Relaxed structures from a DFT study of these cases:
- a 2-atom Ni cluster on bare monoclinic HfO2(-111)
- a single Ni adatom on bare monoclinic HfO2(-111)
- a 3-atom Ni cluster on bare monoclinic HfO2(-111)
- a 4-atom Ni cluster on bare monoclinic HfO2(-111)
- a 5-atom Ni cluster on bare monoclinic HfO2(-111)
- a 6-atom Ni cluster on bare monoclinic HfO2(-111)

They can include metastable forms and reference structures, such as a clean host or a free molecule. Learned potentials proposed many of the starting structures, and made any amorphous part.

A slab (Hf36Ni3O72, net moment 2 μB), relaxed in r2SCAN+rVV10 with the first 36 atoms held:
111
Lattice="11.8704 0 0 -4.9449 11.0328 0 0 0 27.3" pbc="T T F"
O 7.924 3.174 2
O 2.319 6.852 2
O -3.286 10.529 2
O 10.59 0.416 2.448
O 4.985 4.093 2.448
O -0.62 7.771 2.448
O 4.385 0.5 2.553
O -1.22 4.177 2.553
O 5.045 7.855 2.553
O 8.164 0.628 2.949
Hf 9.442 2.306 2.904
O 2.559 4.306 2.949
Hf 3.837 5.984 2.904
O -3.046 7.983 2.949
Hf -1.768 9.662 2.904
O 1.771 1.988 3.136
O 8.036 5.665 3.136
O 2.431 9.343 3.136
Hf 3.79 2.556 3.16
Hf -1.815 6.234 3.16
Hf 4.451 9.911 3.16
Hf 6.25 0.095 3.445
Hf 0.579 0.316 3.425
Hf 0.645 3.772 3.445
Hf 6.844 3.994 3.425
Hf 6.91 7.45 3.445
Hf 1.239 7.671 3.425
O 5.826 2.098 3.943
O 0.221 5.776 3.943
O 6.486 9.454 3.943
O -0.571 2.208 4.154
O 5.695 5.886 4.154
O 0.09 9.564 4.154
O 8.513 3.06 4.492
O 2.908 6.738 4.492
O -2.697 10.416 4.492
O 3.735 2.911 5.124
O -1.861 6.575 5.128
O 4.397 10.259 5.137
O 6.636 0.158 5.496
O 1.035 3.864 5.499
O 7.3 7.538 5.494
O 0.226 0.267 5.736
O 6.487 3.951 5.731
O 0.897 7.626 5.733
Hf 5.486 2.026 6.043
Hf -0.113 5.698 6.03
Hf 6.141 9.386 6.033
O 4.213 0.427 6.187
O -1.385 4.109 6.201
O 4.871 7.788 6.168
Hf -0.283 2.251 6.293
Hf 5.977 5.922 6.272
Hf 0.38 9.599 6.271
Hf 8.534 3.514 6.487
Hf 2.94 7.227 6.502
Hf -2.675 10.904 6.494
O 9.655 1.666 6.582
O 4.05 5.356 6.611
O -1.57 9.034 6.569
Hf 2.776 3.749 6.744
Hf -2.83 7.452 6.72
Hf 8.37 0.09 6.757
O 1.754 1.847 7.048
O 8.045 5.511 7.028
O 2.425 9.201 7.079
O 7.23 1.917 7.218
O 1.622 5.61 7.282
O -3.997 9.275 7.279
O 4.463 2.84 7.636
O -1.074 6.582 7.633
O 5.182 10.221 7.667
O -0.277 2.706 8.314
O 6.068 6.5 8.269
O 0.385 10.057 8.288
O 8.867 3.579 8.614
O 3.263 7.249 8.624
O -2.398 10.912 8.603
O -3.164 7.364 8.815
O 8.062 0.042 8.865
O 2.419 3.69 8.852
Hf 7.774 5.448 9.231
O 6.396 3.855 9.299
Hf 2.009 5.704 9.327
Hf -3.61 9.351 9.327
Hf 1.378 1.791 9.362
Hf 7.625 2.046 9.383
Hf 2.077 9.186 9.373
Hf 4.405 3.241 9.636
Hf -1.107 6.934 9.596
Hf 5.146 10.551 9.642
O 0.228 0.089 9.656
O 0.912 7.506 9.655
O 5.645 1.464 9.755
O 0.108 5.184 9.843
Hf -0.595 10.808 9.844
Hf -1.192 3.509 9.932
Hf 5.079 7.115 9.856
O 6.388 8.776 9.93
O 3.859 5.301 10.23
O -1.74 8.969 10.225
O 9.64 1.544 10.298
O 3.246 1.648 10.33
O -2.299 5.431 10.292
O 3.938 9.021 10.334
O 0.365 2.645 10.798
O 6.561 6.043 10.79
O 0.982 10.045 10.791
Ni 6.682 4.111 11.319
Ni 6.168 1.84 11.609
Ni 8.443 2.392 11.579

A slab (Hf36Ni3O72, net moment 2 μB), relaxed in r2SCAN+rVV10 with the first 36 atoms held:
111
Lattice="11.8704 0 0 -4.9449 11.0328 0 0 0 27.3" pbc="T T F"
O 7.924 3.174 2
O 2.319 6.852 2
O -3.286 10.529 2
O 10.59 0.416 2.448
O 4.985 4.093 2.448
O -0.62 7.771 2.448
O 4.385 0.5 2.553
O -1.22 4.177 2.553
O 5.045 7.855 2.553
O 8.164 0.628 2.949
Hf 9.442 2.306 2.904
O 2.559 4.306 2.949
Hf 3.837 5.984 2.904
O -3.046 7.983 2.949
Hf -1.768 9.662 2.904
O 1.771 1.988 3.136
O 8.036 5.665 3.136
O 2.431 9.343 3.136
Hf 3.79 2.556 3.16
Hf -1.815 6.234 3.16
Hf 4.451 9.911 3.16
Hf 6.25 0.095 3.445
Hf 0.579 0.316 3.425
Hf 0.645 3.772 3.445
Hf 6.844 3.994 3.425
Hf 6.91 7.45 3.445
Hf 1.239 7.671 3.425
O 5.826 2.098 3.943
O 0.221 5.776 3.943
O 6.486 9.454 3.943
O -0.571 2.208 4.154
O 5.695 5.886 4.154
O 0.09 9.564 4.154
O 8.513 3.06 4.492
O 2.908 6.738 4.492
O -2.697 10.416 4.492
O 3.734 2.882 5.135
O -1.871 6.574 5.133
O 4.387 10.244 5.12
O 6.629 0.185 5.493
O 1.035 3.847 5.502
O 7.294 7.513 5.498
O 0.228 0.271 5.727
O 6.501 3.947 5.73
O 0.889 7.617 5.732
Hf 5.481 2.02 6.033
Hf -0.122 5.704 6.03
Hf 6.157 9.379 6.038
O 4.214 0.431 6.23
O -1.386 4.109 6.195
O 4.886 7.782 6.239
Hf -0.284 2.234 6.277
Hf 5.975 5.912 6.278
Hf 0.381 9.597 6.276
Hf 8.545 3.542 6.484
O 4.025 5.343 6.545
Hf 2.932 7.214 6.492
Hf -2.68 10.866 6.521
O 9.636 1.691 6.567
O -1.547 9.023 6.577
Hf 8.368 0.088 6.723
Hf 2.767 3.749 6.744
Hf -2.838 7.462 6.756
O 2.425 9.192 7.043
O 1.77 1.815 7.072
O 8.036 5.522 7.073
O -3.978 9.274 7.234
O 7.22 1.931 7.275
O 1.617 5.594 7.28
O 4.538 2.913 7.647
O -1.081 6.556 7.641
O 5.155 10.301 7.588
O -0.255 2.715 8.289
O 5.97 6.25 8.316
O 0.413 10.086 8.286
O 8.813 3.587 8.612
O 3.247 7.225 8.607
O -2.406 10.863 8.687
O 8.032 0.01 8.825
O 2.433 3.668 8.835
O -3.159 7.37 8.846
Hf 7.611 2.019 9.328
Hf 7.725 5.43 9.291
Hf 2.012 5.662 9.33
Hf 1.415 1.748 9.351
Hf 2.055 9.149 9.358
O 6.227 8.777 9.452
Hf -3.688 9.35 9.46
O 0.147 0.111 9.596
Hf 4.475 3.237 9.616
Hf -1.102 6.856 9.613
O 0.92 7.447 9.627
Hf 5.085 10.568 9.566
O 6.512 3.814 9.73
O 5.702 1.493 9.807
Hf 5.013 7.158 9.819
Hf -1.179 3.439 9.886
O 0.116 5.124 9.858
Hf -0.514 10.856 9.87
O 9.462 1.62 10.219
O 3.875 5.279 10.241
O -1.445 8.862 10.216
O 3.286 1.701 10.312
O -2.33 5.324 10.325
O 3.917 9.025 10.336
O 0.336 2.568 10.786
O 6.643 6.37 10.818
O 1.035 10.011 10.779
Ni -2.615 9.031 11.64
Ni 7.375 7.761 11.793
Ni 7.467 9.675 12.808

A slab (Hf36Ni3O72, net moment 2 μB), relaxed in r2SCAN+rVV10 with the first 36 atoms held:
111
Lattice="11.8704 0 0 -4.9449 11.0328 0 0 0 27.3" pbc="T T F"
O 7.924 3.174 2
O 2.319 6.852 2
O -3.286 10.529 2
O 10.59 0.416 2.448
O 4.985 4.093 2.448
O -0.62 7.771 2.448
O 4.385 0.5 2.553
O -1.22 4.177 2.553
O 5.045 7.855 2.553
O 8.164 0.628 2.949
Hf 9.442 2.306 2.904
O 2.559 4.306 2.949
Hf 3.837 5.984 2.904
O -3.046 7.983 2.949
Hf -1.768 9.662 2.904
O 1.771 1.988 3.136
O 8.036 5.665 3.136
O 2.431 9.343 3.136
Hf 3.79 2.556 3.16
Hf -1.815 6.234 3.16
Hf 4.451 9.911 3.16
Hf 6.25 0.095 3.445
Hf 0.579 0.316 3.425
Hf 0.645 3.772 3.445
Hf 6.844 3.994 3.425
Hf 6.91 7.45 3.445
Hf 1.239 7.671 3.425
O 5.826 2.098 3.943
O 0.221 5.776 3.943
O 6.486 9.454 3.943
O -0.571 2.208 4.154
O 5.695 5.886 4.154
O 0.09 9.564 4.154
O 8.513 3.06 4.492
O 2.908 6.738 4.492
O -2.697 10.416 4.492
O 3.736 2.907 5.12
O -1.861 6.575 5.129
O 4.398 10.266 5.135
O 6.639 0.168 5.5
O 1.03 3.863 5.495
O 7.301 7.538 5.493
O 0.224 0.264 5.734
O 6.49 3.947 5.733
O 0.895 7.624 5.732
Hf 5.493 2.025 6.046
Hf -0.115 5.698 6.032
Hf 6.14 9.383 6.032
O 4.219 0.423 6.197
O -1.392 4.11 6.197
O 4.868 7.789 6.157
Hf -0.282 2.246 6.277
Hf 5.977 5.922 6.272
Hf 0.38 9.596 6.276
Hf 8.532 3.515 6.495
Hf 2.938 7.23 6.499
Hf -2.672 10.898 6.492
O 9.658 1.671 6.595
O 4.051 5.359 6.613
O -1.572 9.029 6.559
Hf 2.772 3.754 6.734
Hf -2.83 7.45 6.722
Hf 8.367 0.092 6.761
O 1.758 1.84 7.038
O 8.045 5.512 7.026
O 2.428 9.203 7.07
O 7.235 1.923 7.258
O 1.623 5.612 7.28
O -3.996 9.272 7.28
O 4.45 2.843 7.606
O -1.072 6.579 7.642
O 5.172 10.218 7.66
O -0.236 2.753 8.284
O 6.072 6.532 8.257
O 0.368 9.998 8.297
O 8.86 3.602 8.641
O 3.257 7.256 8.622
O -2.392 10.912 8.604
O 2.425 3.687 8.844
O -3.157 7.361 8.82
O 8.037 0.03 8.86
O 6.394 3.868 9.231
Hf 7.769 5.462 9.231
Hf 1.407 1.78 9.343
Hf 2.018 5.702 9.327
Hf -3.611 9.35 9.33
Hf 7.661 2.042 9.408
Hf 2.077 9.179 9.375
O 0.224 0.1 9.614
O 5.636 1.439 9.63
Hf 4.422 3.223 9.598
Hf -1.105 6.919 9.61
Hf 5.136 10.58 9.625
O 0.915 7.496 9.691
O 0.117 5.173 9.84
Hf 5.081 7.137 9.848
Hf -0.587 10.806 9.849
Hf -1.161 3.485 9.883
O 6.395 8.791 9.942
O 9.601 1.576 10.154
O 3.871 5.302 10.217
O -1.741 8.962 10.233
O 3.252 1.646 10.329
O -2.299 5.405 10.308
O 3.942 9.033 10.327
O 0.355 2.606 10.78
O 6.553 6.06 10.777
O 1.006 10.076 10.797
Ni 6.548 4.111 11.245
Ni 6.221 1.796 11.445
Ni 7.678 2.907 12.705

A slab (Hf36Ni3O72, net moment 2 μB), relaxed in PBEsol with the first 36 atoms held:
111
Lattice="11.8704 0 0 -4.9449 11.0328 0 0 0 27.3" pbc="T T F"
O 7.924 3.174 2
O 2.319 6.852 2
O -3.286 10.529 2
O 10.59 0.416 2.448
O 4.985 4.093 2.448
O -0.62 7.771 2.448
O 4.385 0.5 2.553
O -1.22 4.177 2.553
O 5.045 7.855 2.553
O 8.164 0.628 2.949
Hf 9.442 2.306 2.904
O 2.559 4.306 2.949
Hf 3.837 5.984 2.904
O -3.046 7.983 2.949
Hf -1.768 9.662 2.904
O 1.771 1.988 3.136
O 8.036 5.665 3.136
O 2.431 9.343 3.136
Hf 3.79 2.556 3.16
Hf -1.815 6.234 3.16
Hf 4.451 9.911 3.16
Hf 6.25 0.095 3.445
Hf 0.579 0.316 3.425
Hf 0.645 3.772 3.445
Hf 6.844 3.994 3.425
Hf 6.91 7.45 3.445
Hf 1.239 7.671 3.425
O 5.826 2.098 3.943
O 0.221 5.776 3.943
O 6.486 9.454 3.943
O -0.571 2.208 4.154
O 5.695 5.886 4.154
O 0.09 9.564 4.154
O 8.513 3.06 4.492
O 2.908 6.738 4.492
O -2.697 10.416 4.492
O 3.737 2.888 5.133
O -1.881 6.576 5.119
O 4.399 10.241 5.134
O 6.639 0.179 5.496
O 1.023 3.822 5.496
O 7.294 7.546 5.495
O 0.242 0.271 5.728
O 6.493 3.937 5.734
O 0.883 7.633 5.72
Hf 5.484 2.019 6.03
Hf -0.127 5.7 6.032
Hf 6.148 9.375 6.026
O 4.21 0.429 6.179
O -1.388 4.096 6.23
O 4.882 7.786 6.209
Hf -0.284 2.237 6.283
Hf 5.987 5.926 6.286
Hf 0.374 9.598 6.273
O 9.627 1.672 6.546
Hf 8.527 3.536 6.494
Hf 2.927 7.197 6.483
Hf -2.67 10.902 6.501
O 4.058 5.343 6.576
O -1.564 9.046 6.599
Hf 8.379 0.086 6.737
Hf 2.775 3.766 6.741
Hf -2.837 7.44 6.741
O 8.013 5.52 7.045
O 2.429 9.185 7.04
O 1.757 1.844 7.099
O 1.641 5.595 7.17
O 7.213 1.902 7.288
O -3.987 9.293 7.285
O -1.149 6.562 7.594
O 5.203 10.275 7.642
O 4.532 2.864 7.655
O -0.322 2.572 8.326
O 5.986 6.379 8.309
O 0.453 10.158 8.281
O 8.795 3.548 8.605
O 3.261 7.251 8.619
O -2.365 10.935 8.636
O 2.463 3.7 8.83
O -3.194 7.363 8.844
O 3.1 11.02 8.837
Hf 7.596 1.977 9.338
Hf 7.631 5.456 9.35
Hf 2.004 5.702 9.323
O 0.779 7.497 9.268
Hf 2.151 9.097 9.265
Hf -3.597 9.385 9.334
Hf 1.421 1.826 9.369
O -0.018 5.102 9.472
Hf 4.484 3.178 9.633
Hf -1.21 6.884 9.601
Hf 5.156 10.595 9.609
O 6.491 3.747 9.664
O 0.26 0.163 9.776
Hf -1.292 3.462 9.837
O 6.366 8.856 9.821
O 5.728 1.396 9.948
Hf 5.072 7.17 9.922
Hf -0.524 10.753 9.873
O 9.468 1.611 10.241
O -1.761 8.965 10.221
O 3.273 1.662 10.331
O 4.05 5.203 10.282
O -2.367 5.315 10.315
O 3.966 9.083 10.308
O 0.408 2.904 10.819
O 6.628 6.313 10.789
O 0.915 9.623 10.795
Ni 1.074 7.485 11.239
Ni 0.664 4.929 11.308
Ni 2.794 5.899 11.585

A slab (Hf36Ni3O72, net moment 2 μB), relaxed in rev-vdW-DF2 with the first 36 atoms held:
111
Lattice="11.8704 0 0 -4.9449 11.0328 0 0 0 27.3" pbc="T T F"
O 7.924 3.174 2
O 2.319 6.852 2
O -3.286 10.529 2
O 10.59 0.416 2.448
O 4.985 4.093 2.448
O -0.62 7.771 2.448
O 4.385 0.5 2.553
O -1.22 4.177 2.553
O 5.045 7.855 2.553
O 8.164 0.628 2.949
Hf 9.442 2.306 2.904
O 2.559 4.306 2.949
Hf 3.837 5.984 2.904
O -3.046 7.983 2.949
Hf -1.768 9.662 2.904
O 1.771 1.988 3.136
O 8.036 5.665 3.136
O 2.431 9.343 3.136
Hf 3.79 2.556 3.16
Hf -1.815 6.234 3.16
Hf 4.451 9.911 3.16
Hf 6.25 0.095 3.445
Hf 0.579 0.316 3.425
Hf 0.645 3.772 3.445
Hf 6.844 3.994 3.425
Hf 6.91 7.45 3.445
Hf 1.239 7.671 3.425
O 5.826 2.098 3.943
O 0.221 5.776 3.943
O 6.486 9.454 3.943
O -0.571 2.208 4.154
O 5.695 5.886 4.154
O 0.09 9.564 4.154
O 8.513 3.06 4.492
O 2.908 6.738 4.492
O -2.697 10.416 4.492
O 3.732 2.893 5.148
O -1.882 6.578 5.134
O 4.394 10.24 5.148
O 6.644 0.18 5.51
O 1.029 3.826 5.51
O 7.298 7.547 5.509
O 0.237 0.268 5.748
O 0.88 7.63 5.741
O 6.489 3.935 5.754
Hf 6.148 9.377 6.048
Hf 5.484 2.022 6.05
Hf -0.124 5.703 6.054
O 4.208 0.429 6.198
O -1.389 4.096 6.248
O 4.878 7.785 6.234
Hf -0.284 2.237 6.307
Hf 5.987 5.926 6.311
Hf 0.374 9.6 6.298
Hf 8.525 3.531 6.514
Hf 2.923 7.189 6.507
Hf -2.674 10.897 6.522
O 9.626 1.667 6.564
O 4.054 5.338 6.599
O -1.565 9.04 6.621
Hf 8.377 0.078 6.765
Hf 2.77 3.757 6.773
Hf -2.838 7.43 6.768
O 1.757 1.841 7.123
O 8.015 5.517 7.072
O 2.428 9.18 7.074
O 1.631 5.591 7.224
O 7.206 1.898 7.325
O -3.994 9.287 7.322
O -1.143 6.551 7.639
O 4.532 2.853 7.697
O 5.207 10.268 7.685
O 0.439 10.147 8.325
O -0.326 2.563 8.368
O 5.981 6.37 8.352
O 8.805 3.543 8.638
O 3.259 7.247 8.666
O -2.367 10.932 8.671
O 2.455 3.691 8.881
O -3.194 7.355 8.887
O 3.099 11.016 8.878
Hf 2.142 9.1 9.322
Hf 1.418 1.817 9.427
Hf 7.594 1.973 9.388
Hf 7.631 5.455 9.406
Hf 2.006 5.692 9.394
O 0.778 7.495 9.354
Hf -3.6 9.378 9.385
O -0.015 5.094 9.553
Hf 4.481 3.172 9.688
O 6.491 3.747 9.715
Hf -1.213 6.878 9.658
Hf 5.15 10.59 9.668
O 0.256 0.154 9.841
Hf -1.295 3.451 9.898
O 6.36 8.843 9.865
Hf -0.531 10.754 9.937
O 5.727 1.391 10.001
Hf 5.065 7.163 9.981
O 9.459 1.606 10.317
O 4.047 5.191 10.33
O -1.768 8.96 10.293
O 3.266 1.652 10.409
O -2.373 5.306 10.391
O 3.955 9.08 10.386
O 0.401 2.873 10.886
O 6.63 6.31 10.858
O 0.926 9.65 10.864
Ni 0.672 4.926 11.426
Ni 1.08 7.479 11.366
Ni 2.816 5.904 11.692

A slab (Hf36Ni3O72, net moment 2 μB), relaxed in PBEsol with the first 36 atoms held:
111
Lattice="11.8704 0 0 -4.9449 11.0328 0 0 0 27.3" pbc="T T F"
O 7.924 3.174 2
O 2.319 6.852 2
O -3.286 10.529 2
O 10.59 0.416 2.448
O 4.985 4.093 2.448
O -0.62 7.771 2.448
O 4.385 0.5 2.553
O -1.22 4.177 2.553
O 5.045 7.855 2.553
O 8.164 0.628 2.949
Hf 9.442 2.306 2.904
O 2.559 4.306 2.949
Hf 3.837 5.984 2.904
O -3.046 7.983 2.949
Hf -1.768 9.662 2.904
O 1.771 1.988 3.136
O 8.036 5.665 3.136
O 2.431 9.343 3.136
Hf 3.79 2.556 3.16
Hf -1.815 6.234 3.16
Hf 4.451 9.911 3.16
Hf 6.25 0.095 3.445
Hf 0.579 0.316 3.425
Hf 0.645 3.772 3.445
Hf 6.844 3.994 3.425
Hf 6.91 7.45 3.445
Hf 1.239 7.671 3.425
O 5.826 2.098 3.943
O 0.221 5.776 3.943
O 6.486 9.454 3.943
O -0.571 2.208 4.154
O 5.695 5.886 4.154
O 0.09 9.564 4.154
O 8.513 3.06 4.492
O 2.908 6.738 4.492
O -2.697 10.416 4.492
O 3.73 2.903 5.124
O -1.864 6.567 5.128
O 4.395 10.254 5.136
O 6.633 0.158 5.495
O 1.033 3.863 5.497
O 7.298 7.539 5.493
O 0.228 0.264 5.733
O 6.488 3.949 5.727
O 0.899 7.624 5.73
Hf 5.483 2.02 6.037
Hf -0.117 5.692 6.024
Hf 6.138 9.38 6.028
O 4.211 0.424 6.194
O -1.388 4.106 6.199
O 4.869 7.784 6.17
Hf -0.281 2.251 6.289
Hf 5.978 5.922 6.268
Hf 0.381 9.598 6.271
Hf 8.527 3.51 6.487
Hf 2.934 7.223 6.501
Hf -2.68 10.9 6.495
O 9.655 1.665 6.581
O 4.048 5.357 6.604
O -1.571 9.033 6.568
Hf 2.775 3.752 6.745
Hf -2.829 7.452 6.721
Hf 8.37 0.091 6.758
O 1.748 1.844 7.048
O 8.04 5.509 7.023
O 2.421 9.199 7.08
O 7.23 1.914 7.214
O 1.622 5.606 7.279
O -3.997 9.27 7.277
O 4.462 2.848 7.627
O -1.073 6.584 7.628
O 5.184 10.224 7.661
O -0.282 2.705 8.31
O 6.068 6.496 8.266
O 0.374 10.044 8.288
O 8.866 3.581 8.612
O 3.26 7.245 8.624
O -2.407 10.906 8.606
O 2.413 3.685 8.849
O -3.166 7.359 8.811
O 8.065 0.036 8.861
Hf 7.779 5.442 9.223
O 6.392 3.849 9.293
Hf 2.013 5.699 9.323
Hf -3.61 9.345 9.325
Hf 1.371 1.78 9.355
Hf 7.633 2.039 9.38
Hf 2.073 9.177 9.363
Hf 4.396 3.226 9.627
Hf -1.107 6.931 9.59
Hf 5.141 10.541 9.637
O 0.221 0.08 9.662
O 5.63 1.453 9.713
O 0.912 7.499 9.654
Hf -1.187 3.513 9.928
O 0.112 5.184 9.851
Hf 5.08 7.104 9.851
O 6.385 8.769 9.929
Hf -0.595 10.803 9.851
O 3.859 5.293 10.227
O -1.742 8.957 10.218
O 9.613 1.547 10.311
O 3.236 1.644 10.321
O -2.295 5.428 10.284
O 3.939 9.011 10.32
O 0.357 2.634 10.793
O 6.56 6.024 10.788
O 0.984 10.036 10.784
Ni 6.694 4.104 11.266
Ni 6.218 1.857 11.505
Ni 8.462 2.474 11.591

A slab (Hf36Ni3O72, net moment 2 μB), relaxed in rev-vdW-DF2 with the first 36 atoms held:
111
Lattice="11.8704 0 0 -4.9449 11.0328 0 0 0 27.3" pbc="T T F"
O 7.924 3.174 2
O 2.319 6.852 2
O -3.286 10.529 2
O 10.59 0.416 2.448
O 4.985 4.093 2.448
O -0.62 7.771 2.448
O 4.385 0.5 2.553
O -1.22 4.177 2.553
O 5.045 7.855 2.553
O 8.164 0.628 2.949
Hf 9.442 2.306 2.904
O 2.559 4.306 2.949
Hf 3.837 5.984 2.904
O -3.046 7.983 2.949
Hf -1.768 9.662 2.904
O 1.771 1.988 3.136
O 8.036 5.665 3.136
O 2.431 9.343 3.136
Hf 3.79 2.556 3.16
Hf -1.815 6.234 3.16
Hf 4.451 9.911 3.16
Hf 6.25 0.095 3.445
Hf 0.579 0.316 3.425
Hf 0.645 3.772 3.445
Hf 6.844 3.994 3.425
Hf 6.91 7.45 3.445
Hf 1.239 7.671 3.425
O 5.826 2.098 3.943
O 0.221 5.776 3.943
O 6.486 9.454 3.943
O -0.571 2.208 4.154
O 5.695 5.886 4.154
O 0.09 9.564 4.154
O 8.513 3.06 4.492
O 2.908 6.738 4.492
O -2.697 10.416 4.492
O 3.731 2.904 5.136
O -1.868 6.571 5.144
O 4.393 10.264 5.149
O 6.642 0.171 5.514
O 1.033 3.865 5.508
O 7.303 7.54 5.506
O 0.892 7.62 5.749
O 0.223 0.26 5.752
O 6.489 3.943 5.75
Hf -0.119 5.696 6.047
Hf 6.136 9.382 6.047
Hf 5.489 2.023 6.063
O 4.213 0.419 6.217
O -1.397 4.106 6.219
O 4.863 7.785 6.178
Hf -0.28 2.248 6.3
Hf 5.978 5.924 6.292
Hf 0.38 9.598 6.298
Hf 8.524 3.506 6.516
Hf 2.929 7.221 6.519
Hf -2.68 10.89 6.514
O 9.656 1.666 6.614
O 4.048 5.355 6.628
O -1.575 9.024 6.578
Hf 8.365 0.084 6.792
Hf 2.772 3.746 6.767
Hf -2.832 7.441 6.753
O 1.752 1.837 7.069
O 8.037 5.508 7.058
O 2.42 9.199 7.097
O 7.228 1.913 7.297
O 1.614 5.601 7.316
O -4.004 9.262 7.316
O 4.457 2.838 7.649
O -1.07 6.57 7.681
O 5.174 10.208 7.697
O -0.247 2.745 8.328
O 6.056 6.515 8.3
O 0.356 9.99 8.338
O -2.394 10.907 8.64
O 8.855 3.597 8.68
O 3.25 7.253 8.657
O 8.032 0.019 8.903
O 2.422 3.677 8.889
O -3.162 7.351 8.863
O 6.392 3.851 9.303
Hf 7.76 5.454 9.279
Hf 1.4 1.773 9.394
Hf 2.011 5.695 9.374
Hf 2.068 9.17 9.424
Hf -3.615 9.343 9.378
Hf 7.659 2.031 9.461
O 0.218 0.091 9.671
O 5.631 1.429 9.686
Hf 4.415 3.214 9.66
Hf -1.115 6.908 9.662
Hf 5.129 10.567 9.675
O 0.906 7.487 9.751
Hf -1.171 3.471 9.945
O 0.11 5.161 9.898
Hf 5.067 7.126 9.903
Hf -0.597 10.795 9.911
O 6.39 8.778 9.997
O 9.594 1.562 10.218
O 3.855 5.299 10.283
O -1.754 8.953 10.301
O 3.243 1.635 10.398
O -2.313 5.393 10.376
O 3.932 9.02 10.394
O 0.354 2.595 10.847
O 6.545 6.054 10.842
O 1.004 10.06 10.859
Ni 6.582 4.113 11.333
Ni 6.222 1.789 11.515
Ni 7.672 2.894 12.809

A slab (Hf36Ni4O72, net moment 2 μB), relaxed in r2SCAN+rVV10 with the first 36 atoms held:
112
Lattice="11.8704 0 0 -4.9449 11.0328 0 0 0 27.3" pbc="T T F"
O 7.924 3.174 2
O 2.319 6.852 2
O -3.286 10.529 2
O 10.59 0.416 2.448
O 4.985 4.093 2.448
O -0.62 7.771 2.448
O 4.385 0.5 2.553
O -1.22 4.177 2.553
O 5.045 7.855 2.553
O 8.164 0.628 2.949
Hf 9.442 2.306 2.904
O 2.559 4.306 2.949
Hf 3.837 5.984 2.904
O -3.046 7.983 2.949
Hf -1.768 9.662 2.904
O 1.771 1.988 3.136
O 8.036 5.665 3.136
O 2.431 9.343 3.136
Hf 3.79 2.556 3.16
Hf -1.815 6.234 3.16
Hf 4.451 9.911 3.16
Hf 6.25 0.095 3.445
Hf 0.579 0.316 3.425
Hf 0.645 3.772 3.445
Hf 6.844 3.994 3.425
Hf 6.91 7.45 3.445
Hf 1.239 7.671 3.425
O 5.826 2.098 3.943
O 0.221 5.776 3.943
O 6.486 9.454 3.943
O -0.571 2.208 4.154
O 5.695 5.886 4.154
O 0.09 9.564 4.154
O 8.513 3.06 4.492
O 2.908 6.738 4.492
O -2.697 10.416 4.492
O 3.734 2.888 5.13
O -1.874 6.569 5.126
O 4.394 10.229 5.135
O 6.636 0.175 5.497
O 1.026 3.839 5.503
O 7.294 7.539 5.5
O 0.235 0.265 5.731
O 6.493 3.937 5.734
O 0.882 7.628 5.726
Hf 5.486 2.021 6.025
Hf -0.117 5.71 6.045
Hf 6.146 9.377 6.037
O 4.214 0.428 6.201
O -1.377 4.098 6.243
O 4.89 7.782 6.234
Hf -0.289 2.233 6.279
Hf 5.983 5.918 6.295
Hf 0.371 9.592 6.279
O 9.626 1.666 6.538
Hf 8.537 3.531 6.485
Hf 2.934 7.21 6.501
Hf -2.67 10.895 6.496
O 4.041 5.349 6.571
O -1.576 9.039 6.586
Hf 8.374 0.071 6.736
Hf 2.768 3.77 6.739
Hf -2.837 7.43 6.742
O 8.03 5.512 7.039
O 1.759 1.842 7.076
O 2.418 9.187 7.051
O 1.636 5.62 7.228
O 7.215 1.909 7.278
O -3.995 9.282 7.289
O 4.528 2.876 7.631
O -1.131 6.569 7.619
O 5.199 10.276 7.651
O -0.318 2.548 8.323
O 5.979 6.288 8.322
O 0.408 10.088 8.292
O 8.808 3.541 8.601
O -2.42 10.935 8.631
O 3.279 7.291 8.664
O 2.446 3.678 8.822
O -3.205 7.351 8.847
O 3.097 11.023 8.825
Hf 1.43 1.795 9.346
Hf 7.595 1.977 9.328
Hf 7.653 5.426 9.334
Hf 2.083 9.138 9.345
Hf -3.624 9.366 9.34
Hf 2.049 5.704 9.356
O 0.764 7.505 9.435
O 0.027 5.079 9.538
Hf 4.49 3.155 9.599
Hf -1.206 6.881 9.622
Hf 5.151 10.634 9.626
O 6.506 3.737 9.685
O 0.243 0.141 9.792
O 5.705 1.41 9.84
Hf -1.271 3.456 9.831
O 6.308 8.836 9.792
Hf -0.551 10.781 9.88
Hf 5.111 7.133 9.976
O 9.472 1.616 10.246
O 4.035 5.134 10.226
O -1.778 8.966 10.223
O 3.268 1.653 10.336
O -2.348 5.297 10.319
O 3.91 9.266 10.509
O 0.399 2.808 10.825
O 6.669 6.285 10.799
O 0.943 9.87 10.802
Ni 1.235 7.081 11.311
Ni 0.816 4.709 11.368
Ni 3.278 7.99 11.717
Ni 3.055 5.689 11.826
